Relaxed structures from a DFT study of C on As's site at the Ga core of the perfect 60° dislocation in GaAs (F-43m)

They can include metastable forms and reference structures, such as a clean host or a free molecule. Learned potentials proposed many of the starting structures, and made any amorphous part.

The defect in the dipole's cell (As287CGa288), relaxed in r2SCAN:
576
Lattice="18.9511 -19.7375 -0.8986 22.6495 19.7375 0.508 0 0 16.0337" pbc="T T T"
As 24.833 -0.43 -0.227
As 23.015 -3.707 0.011
Ga 18.336 -2.88 -0.004
Ga 25.324 -2.867 0.014
Ga 23.179 -6.171 0.14
As 16.098 -3.755 0.084
As 20.626 -16.862 0.208
Ga 16.041 -16.04 0.237
Ga 23.009 -16.028 0.206
As 23.181 -13.56 0.235
As 25.605 -10.271 0.23
Ga 20.92 -9.456 0.221
As 20.871 -6.993 0.162
As 27.961 -6.91 0.205
Ga 16.265 -6.198 0.221
As 30.344 -3.415 0.185
As 16.256 -13.59 0.324
Ga 25.547 -12.764 0.251
Ga 18.56 -12.749 0.262
As 18.615 -10.291 0.266
Ga 27.952 -9.431 0.27
Ga 30.304 -5.972 0.271
Ga 14.062 -9.493 0.382
As 14.011 -7.067 0.388
Ga 11.644 -3.018 0.414
As 11.136 -0.644 0.386
As 11.781 -10.303 0.512
Ga 32.882 -2.653 0.463
Ga 9.476 -6.373 0.621
As 7.165 -7.059 0.728
As 9.471 -3.99 0.748
As 40.423 -0.435 0.663
As 33.513 -0.22 0.703
Ga 35.922 0.458 0.708
Ga 32.307 3.831 0.657
As 36.365 2.888 0.789
Ga 5.173 -2.862 0.878
Ga 34.428 7.027 0.935
Ga 1.19 0.437 1.047
As 32.15 6.245 1.016
As 5.708 -0.444 1.074
Ga 8.132 0.33 1.069
As 8.816 2.745 1.139
As 29.998 3.104 1.087
Ga 27.576 7.063 1.229
Ga 29.821 10.27 1.164
Ga 11.354 3.455 1.267
As 11.312 6.007 1.251
Ga 13.65 6.93 1.327
As 13.656 9.454 1.275
As 27.527 9.486 1.256
Ga 16 10.285 1.349
Ga 25.336 13.584 1.34
Ga 25.458 3.739 1.415
As 18.405 6.157 1.409
As 25.321 6.185 1.353
Ga 20.714 6.983 1.405
As 20.671 9.445 1.377
Ga 22.977 10.279 1.351
As 23.03 12.737 1.38
As 16.063 12.776 1.353
Ga 18.426 13.565 1.396
As 25.506 16.037 1.421
As 14.446 -0.541 1.548
As 16.253 2.838 1.464
As 23.218 2.86 1.51
Ga 18.558 3.689 1.494
As 18.624 16.028 1.459
Ga 20.998 16.865 1.466
Ga 16.676 0.388 1.669
Ga 23.63 0.421 1.735
As 21.369 -0.437 1.752
As 28.282 -0.351 1.779
As 19.519 -3.715 2.023
Ga 21.797 -2.88 1.985
Ga 30.296 0.898 2.035
As 26.607 -3.652 2.062
Ga 14.931 -2.929 2.07
Ga 28.954 -2.759 2.118
As 17.149 -16.877 2.235
Ga 19.496 -16.027 2.211
Ga 22.027 -12.737 2.238
As 22.087 -10.27 2.227
Ga 24.419 -9.452 2.223
As 17.419 -7.015 2.227
As 24.388 -6.975 2.16
Ga 19.698 -6.171 2.158
Ga 26.716 -6.132 2.185
As 19.695 -13.568 2.259
Ga 15.164 -12.738 2.342
As 29.117 -10.311 2.293
Ga 17.478 -9.464 2.275
As 31.477 -6.872 2.305
As 15.195 -10.301 2.374
Ga 12.87 -6.272 2.409
Ga 33.85 -6.083 2.443
As 12.748 -3.857 2.397
Ga 10.64 -9.534 2.535
As 34.007 -3.588 2.484
As 10.614 -7.133 2.598
Ga 36.452 -2.85 2.567
As 36.979 -0.427 2.694
Ga 39.348 0.422 2.678
Ga 6.079 -6.215 2.755
Ga 8.462 -3.097 2.794
Ga 32.598 0.752 2.781
As 6.161 -3.783 2.858
As 33.142 3.117 2.87
Ga 35.44 3.769 2.857
As 35.528 6.2 2.932
As 2.268 -0.416 3.046
Ga 31.026 7.052 3.04
As 9.047 -0.729 3.097
Ga 4.646 0.432 3.077
As 5.193 2.862 3.107
Ga 7.644 3.621 3.137
Ga 28.825 3.883 3.113
As 30.977 9.467 3.127
As 7.754 6.114 3.161
As 28.733 6.29 3.212
Ga 10.135 6.896 3.233
As 12.666 2.708 3.311
As 24.116 9.453 3.348
Ga 12.487 10.332 3.257
Ga 26.4 10.298 3.275
As 26.429 12.735 3.328
Ga 13.145 0.237 3.432
As 26.639 2.916 3.41
Ga 14.988 3.64 3.426
As 14.877 6.128 3.356
As 21.887 6.16 3.414
Ga 17.206 6.973 3.4
Ga 24.169 7.003 3.36
As 17.179 9.453 3.362
Ga 19.511 10.267 3.381
As 19.573 12.733 3.398
Ga 21.903 13.564 3.394
Ga 24.435 16.887 3.44
As 19.77 2.861 3.525
Ga 22.048 3.703 3.498
As 22.1 16.023 3.461
As 17.901 -0.442 3.721
Ga 20.164 0.413 3.716
Ga 27.055 0.499 3.727
As 24.831 -0.429 3.784
As 23.018 -3.705 4.02
Ga 18.337 -2.878 4.005
Ga 25.326 -2.866 4.022
Ga 23.181 -6.169 4.148
As 16.099 -3.752 4.093
As 20.618 -16.858 4.211
Ga 23.004 -16.027 4.211
As 23.179 -13.56 4.243
As 25.603 -10.273 4.238
Ga 20.924 -9.453 4.23
As 20.874 -6.991 4.17
As 27.958 -6.916 4.214
Ga 16.267 -6.195 4.23
As 30.339 -3.427 4.197
Ga 16.101 -16.039 4.272
As 16.266 -13.584 4.334
Ga 25.545 -12.765 4.259
Ga 18.569 -12.744 4.272
As 18.62 -10.286 4.275
Ga 27.95 -9.435 4.278
Ga 30.301 -5.981 4.28
Ga 14.068 -9.485 4.393
As 14.012 -7.061 4.397
Ga 11.645 -3.021 4.421
As 11.136 -0.646 4.394
As 11.786 -10.297 4.519
Ga 32.88 -2.716 4.501
Ga 9.478 -6.377 4.628
As 7.17 -7.074 4.727
As 40.427 -0.433 4.673
Ga 35.912 0.446 4.705
As 9.472 -3.994 4.755
As 33.502 -0.299 4.752
Ga 5.173 -2.864 4.889
As 36.442 2.869 4.85
Ga 32.149 3.96 4.961
Ga 34.448 7.033 4.96
As 5.706 -0.445 5.085
Ga 8.131 0.329 5.078
Ga 1.193 0.44 5.056
As 8.813 2.744 5.148
As 29.914 3.1 5.137
As 32.135 6.347 5.059
Ga 27.58 7.058 5.236
Ga 29.831 10.25 5.156
Ga 11.352 3.455 5.275
As 11.312 6.007 5.259
Ga 13.649 6.931 5.335
As 13.655 9.454 5.283
As 27.532 9.481 5.259
Ga 25.336 13.584 5.349
Ga 25.476 3.737 5.412
As 18.407 6.158 5.419
As 25.325 6.182 5.359
Ga 20.716 6.983 5.414
As 20.671 9.446 5.386
Ga 15.999 10.29 5.354
Ga 22.978 10.279 5.36
As 23.03 12.737 5.39
As 16.058 12.783 5.355
Ga 18.424 13.564 5.404
As 25.505 16.038 5.431
As 16.256 2.839 5.474
As 23.231 2.861 5.512
Ga 18.561 3.691 5.505
As 18.621 16.027 5.466
Ga 20.995 16.867 5.473
As 14.447 -0.539 5.557
Ga 16.678 0.389 5.679
Ga 23.629 0.421 5.746
As 21.369 -0.436 5.761
As 28.279 -0.356 5.787
As 19.52 -3.713 6.031
Ga 21.798 -2.879 5.994
As 26.607 -3.654 6.072
Ga 14.932 -2.926 6.079
Ga 28.954 -2.766 6.132
Ga 30.281 0.899 6.073
Ga 19.517 -16.025 6.23
Ga 22.03 -12.735 6.249
As 22.089 -10.269 6.237
Ga 24.42 -9.452 6.232
As 17.421 -7.013 6.235
As 24.388 -6.975 6.169
Ga 19.699 -6.17 6.166
Ga 26.717 -6.133 6.194
As 17.182 -16.883 6.269
As 19.7 -13.566 6.271
As 29.115 -10.314 6.302
Ga 17.481 -9.461 6.284
As 31.475 -6.879 6.316
Ga 15.176 -12.734 6.354
As 15.198 -10.297 6.384
Ga 12.872 -6.268 6.419
As 12.749 -3.854 6.406
Ga 10.644 -9.53 6.547
Ga 33.853 -6.107 6.462
As 34.014 -3.623 6.515
As 10.617 -7.13 6.607
Ga 36.452 -2.857 6.578
As 36.97 -0.429 6.699
Ga 39.347 0.419 6.686
Ga 6.085 -6.23 6.761
Ga 8.463 -3.099 6.801
Ga 32.58 0.742 6.805
As 6.165 -3.793 6.864
Ga 35.449 3.788 6.874
As 33.157 3.1 6.983
As 35.535 6.21 6.954
As 9.048 -0.73 7.104
As 2.266 -0.414 7.057
Ga 4.643 0.434 7.086
As 5.184 2.864 7.116
Ga 7.639 3.621 7.146
Ga 31.007 7.101 7.092
Ga 28.783 3.895 7.168
As 7.752 6.114 7.17
As 28.726 6.302 7.231
Ga 10.133 6.894 7.242
As 30.971 9.503 7.152
As 12.666 2.708 7.318
Ga 12.485 10.328 7.267
Ga 26.406 10.295 7.282
As 26.432 12.732 7.334
Ga 13.145 0.237 7.44
As 26.614 2.911 7.434
Ga 14.988 3.641 7.433
As 14.877 6.129 7.364
As 21.891 6.159 7.422
Ga 17.205 6.977 7.407
Ga 24.174 6.999 7.37
As 17.176 9.458 7.37
As 24.121 9.45 7.355
Ga 19.509 10.269 7.389
As 19.571 12.735 7.407
Ga 21.901 13.567 7.402
Ga 24.432 16.889 7.449
As 19.78 2.862 7.533
Ga 22.062 3.702 7.506
As 22.096 16.026 7.47
As 17.904 -0.441 7.731
Ga 20.168 0.414 7.727
Ga 27.056 0.495 7.744
As 24.831 -0.431 7.794
As 23.017 -3.705 8.029
Ga 18.338 -2.877 8.013
Ga 25.326 -2.868 8.033
As 16.1 -3.751 8.102
As 20.617 -16.859 8.236
Ga 23.003 -16.028 8.227
As 25.603 -10.273 8.248
Ga 20.924 -9.453 8.239
As 20.873 -6.991 8.179
As 27.958 -6.916 8.223
Ga 16.268 -6.194 8.24
Ga 23.181 -6.17 8.157
As 30.339 -3.427 8.209
Ga 16.099 -16.04 8.289
As 16.266 -13.584 8.348
As 23.179 -13.56 8.254
Ga 25.545 -12.765 8.269
Ga 18.569 -12.744 8.284
As 18.62 -10.287 8.285
Ga 27.95 -9.435 8.288
Ga 30.301 -5.981 8.29
Ga 14.069 -9.485 8.404
As 14.013 -7.061 8.407
Ga 11.645 -3.019 8.431
As 11.136 -0.644 8.404
As 11.787 -10.296 8.532
Ga 32.882 -2.719 8.517
Ga 9.479 -6.376 8.638
As 7.17 -7.071 8.746
As 40.417 -0.432 8.688
Ga 35.911 0.445 8.715
As 9.472 -3.993 8.764
As 33.505 -0.302 8.768
Ga 5.175 -2.865 8.891
As 36.44 2.869 8.864
Ga 34.448 7.034 8.987
As 5.708 -0.445 9.089
Ga 8.132 0.329 9.085
Ga 1.187 0.44 9.067
Ga 32.145 3.963 9.063
As 32.134 6.351 9.081
As 8.814 2.745 9.155
As 29.91 3.1 9.161
Ga 29.83 10.254 9.191
Ga 11.353 3.455 9.283
As 11.311 6.007 9.267
Ga 13.649 6.931 9.344
Ga 27.577 7.066 9.257
As 13.655 9.453 9.293
As 27.531 9.486 9.274
Ga 25.48 3.736 9.446
As 18.407 6.158 9.424
As 25.325 6.181 9.373
Ga 20.717 6.983 9.421
As 20.672 9.445 9.392
Ga 15.999 10.287 9.368
Ga 22.979 10.278 9.366
As 23.031 12.736 9.395
As 16.058 12.779 9.378
Ga 18.423 13.565 9.415
Ga 25.337 13.583 9.354
As 25.507 16.036 9.435
As 16.256 2.839 9.48
As 23.234 2.862 9.531
Ga 18.561 3.691 9.509
As 18.618 16.028 9.48
Ga 20.993 16.868 9.485
As 14.446 -0.54 9.566
Ga 16.677 0.389 9.686
As 21.375 -0.435 9.773
As 28.287 -0.353 9.8
Ga 23.639 0.422 9.761
As 19.521 -3.713 10.04
Ga 21.799 -2.878 10.003
As 26.607 -3.653 10.081
Ga 14.931 -2.927 10.088
Ga 28.954 -2.763 10.144
Ga 30.295 0.897 10.099
As 22.087 -10.27 10.247
Ga 24.418 -9.452 10.242
As 17.42 -7.014 10.245
As 24.388 -6.975 10.178
Ga 19.699 -6.17 10.175
Ga 26.716 -6.132 10.203
As 17.145 -16.88 10.302
Ga 19.493 -16.028 10.25
As 19.694 -13.569 10.284
Ga 22.026 -12.738 10.259
As 29.116 -10.312 10.311
Ga 17.478 -9.463 10.294
As 31.476 -6.875 10.327
Ga 15.164 -12.738 10.366
As 15.196 -10.301 10.394
Ga 12.871 -6.27 10.429
As 12.749 -3.855 10.415
Ga 33.849 -6.091 10.481
As 34.004 -3.599 10.546
Ga 10.642 -9.531 10.56
As 10.615 -7.131 10.617
Ga 36.446 -2.85 10.59
As 36.954 -0.423 10.72
Ga 39.331 0.421 10.702
Ga 6.08 -6.216 10.769
Ga 8.463 -3.097 10.809
Ga 32.597 0.764 10.824
As 6.162 -3.784 10.873
Ga 35.431 3.768 10.894
As 35.53 6.199 10.974
As 9.048 -0.728 11.113
As 2.269 -0.417 11.063
Ga 4.646 0.431 11.092
As 5.193 2.861 11.124
As 33.137 3.119 11.089
Ga 31.022 7.064 11.137
Ga 7.644 3.621 11.154
Ga 28.821 3.902 11.21
As 7.754 6.114 11.178
As 28.726 6.307 11.246
As 30.978 9.477 11.177
As 12.666 2.709 11.326
Ga 10.134 6.895 11.251
Ga 12.486 10.33 11.276
Ga 26.401 10.298 11.294
As 26.43 12.735 11.343
Ga 13.145 0.238 11.448
Ga 14.988 3.641 11.441
As 14.878 6.128 11.372
As 21.887 6.159 11.43
Ga 17.206 6.973 11.415
Ga 24.17 7.002 11.379
As 17.179 9.452 11.379
As 24.117 9.453 11.364
Ga 19.511 10.267 11.396
As 19.573 12.733 11.415
Ga 21.904 13.564 11.409
As 19.771 2.861 11.54
As 26.644 2.917 11.46
Ga 22.05 3.702 11.513
As 22.1 16.022 11.476
Ga 24.435 16.886 11.455
As 17.901 -0.443 11.738
Ga 20.164 0.412 11.733
As 24.851 -0.423 11.809
Ga 27.086 0.5 11.771
As 23.019 -3.704 12.037
Ga 18.336 -2.879 12.022
Ga 25.327 -2.863 12.042
As 16.099 -3.754 12.11
As 20.626 -16.863 12.237
Ga 23.009 -16.029 12.231
Ga 20.92 -9.456 12.249
As 20.872 -6.993 12.188
As 27.96 -6.912 12.232
Ga 16.266 -6.196 12.248
Ga 23.18 -6.169 12.166
As 30.34 -3.418 12.22
Ga 16.031 -16.047 12.324
As 23.181 -13.561 12.261
Ga 18.558 -12.751 12.294
Ga 25.547 -12.764 12.277
As 18.614 -10.292 12.294
As 25.604 -10.272 12.256
Ga 27.951 -9.432 12.296
Ga 30.302 -5.973 12.299
As 16.253 -13.594 12.359
Ga 14.065 -9.488 12.414
As 14.012 -7.064 12.416
Ga 11.645 -3.018 12.439
As 11.136 -0.643 12.412
As 11.785 -10.297 12.541
Ga 9.477 -6.374 12.647
Ga 32.875 -2.658 12.55
As 7.166 -7.06 12.75
As 40.424 -0.437 12.69
Ga 35.871 0.465 12.725
As 9.472 -3.99 12.772
As 33.448 -0.217 12.85
Ga 5.173 -2.862 12.902
As 36.351 2.883 12.933
Ga 34.437 7.034 13.01
As 5.708 -0.444 13.099
Ga 8.132 0.33 13.094
Ga 1.191 0.437 13.072
As 32.149 6.284 13.119
As 8.816 2.745 13.164
As 29.969 3.112 13.19
Ga 29.823 10.267 13.189
Ga 11.354 3.455 13.291
Ga 32.267 3.872 13.343
As 11.312 6.007 13.276
Ga 27.575 7.065 13.272
As 13.656 9.453 13.301
As 27.528 9.487 13.283
Ga 25.463 3.737 13.444
As 18.406 6.157 13.434
As 25.321 6.184 13.38
Ga 13.65 6.93 13.352
Ga 20.715 6.983 13.429
As 20.671 9.445 13.401
Ga 16.001 10.284 13.374
Ga 22.978 10.279 13.375
As 23.031 12.736 13.405
As 16.063 12.774 13.381
Ga 18.426 13.564 13.422
Ga 25.336 13.584 13.364
As 25.506 16.037 13.445
As 16.254 2.838 13.489
As 23.221 2.859 13.533
Ga 18.559 3.69 13.519
As 18.624 16.027 13.484
Ga 20.997 16.864 13.49
As 14.446 -0.54 13.574
Ga 16.677 0.389 13.695
As 21.368 -0.439 13.777
As 28.346 -0.327 13.824
Ga 23.629 0.419 13.762
As 19.517 -3.719 14.048
Ga 21.795 -2.883 14.011
As 26.609 -3.645 14.089
Ga 14.932 -2.927 14.096
Ga 19.508 -16.028 14.246
Ga 24.42 -9.45 14.249
As 24.39 -6.972 14.186
Ga 19.692 -6.178 14.183
Ga 26.718 -6.126 14.21
Ga 28.954 -2.748 14.151
Ga 30.344 0.946 14.235
As 17.171 -16.888 14.284
As 19.698 -13.569 14.288
Ga 22.029 -12.737 14.265
As 22.089 -10.269 14.254
As 29.117 -10.312 14.319
Ga 17.462 -9.48 14.302
As 17.413 -7.026 14.252
As 31.477 -6.874 14.332
Ga 15.123 -12.78 14.371
As 15.178 -10.331 14.401
Ga 12.871 -6.267 14.436
As 12.749 -3.853 14.423
Ga 33.853 -6.098 14.479
As 34.022 -3.611 14.529
Ga 10.641 -9.526 14.566
As 10.615 -7.126 14.624
Ga 36.459 -2.845 14.594
As 36.962 -0.42 14.711
Ga 39.337 0.414 14.7
Ga 6.079 -6.217 14.779
Ga 8.462 -3.097 14.818
As 6.162 -3.784 14.882
Ga 32.697 1.161 14.9
Ga 35.054 3.668 14.911
C 33.14 3.126 14.98
As 35.491 6.116 14.973
As 9.048 -0.728 15.121
As 2.269 -0.417 15.071
Ga 4.646 0.433 15.101
As 5.193 2.862 15.132
Ga 31.022 7.108 15.115
Ga 7.644 3.621 15.163
Ga 28.78 3.882 15.181
As 7.755 6.114 15.187
As 30.968 9.509 15.174
As 12.666 2.708 15.335
As 28.734 6.297 15.25
Ga 10.135 6.895 15.259
Ga 12.487 10.331 15.284
Ga 26.4 10.299 15.302
Ga 14.988 3.641 15.45
As 14.878 6.128 15.381
As 21.885 6.159 15.439
Ga 17.206 6.973 15.424
Ga 24.167 7.003 15.387
As 17.178 9.453 15.388
As 24.116 9.453 15.373
Ga 19.51 10.267 15.405
As 19.573 12.733 15.423
As 26.429 12.736 15.353
Ga 21.904 13.565 15.419
Ga 13.145 0.237 15.456
As 19.77 2.86 15.549
As 26.607 2.91 15.456
Ga 22.049 3.702 15.521
As 22.099 16.023 15.485
Ga 24.434 16.886 15.465
As 17.901 -0.443 15.746
Ga 20.163 0.412 15.741
Ga 27.061 0.493 15.751
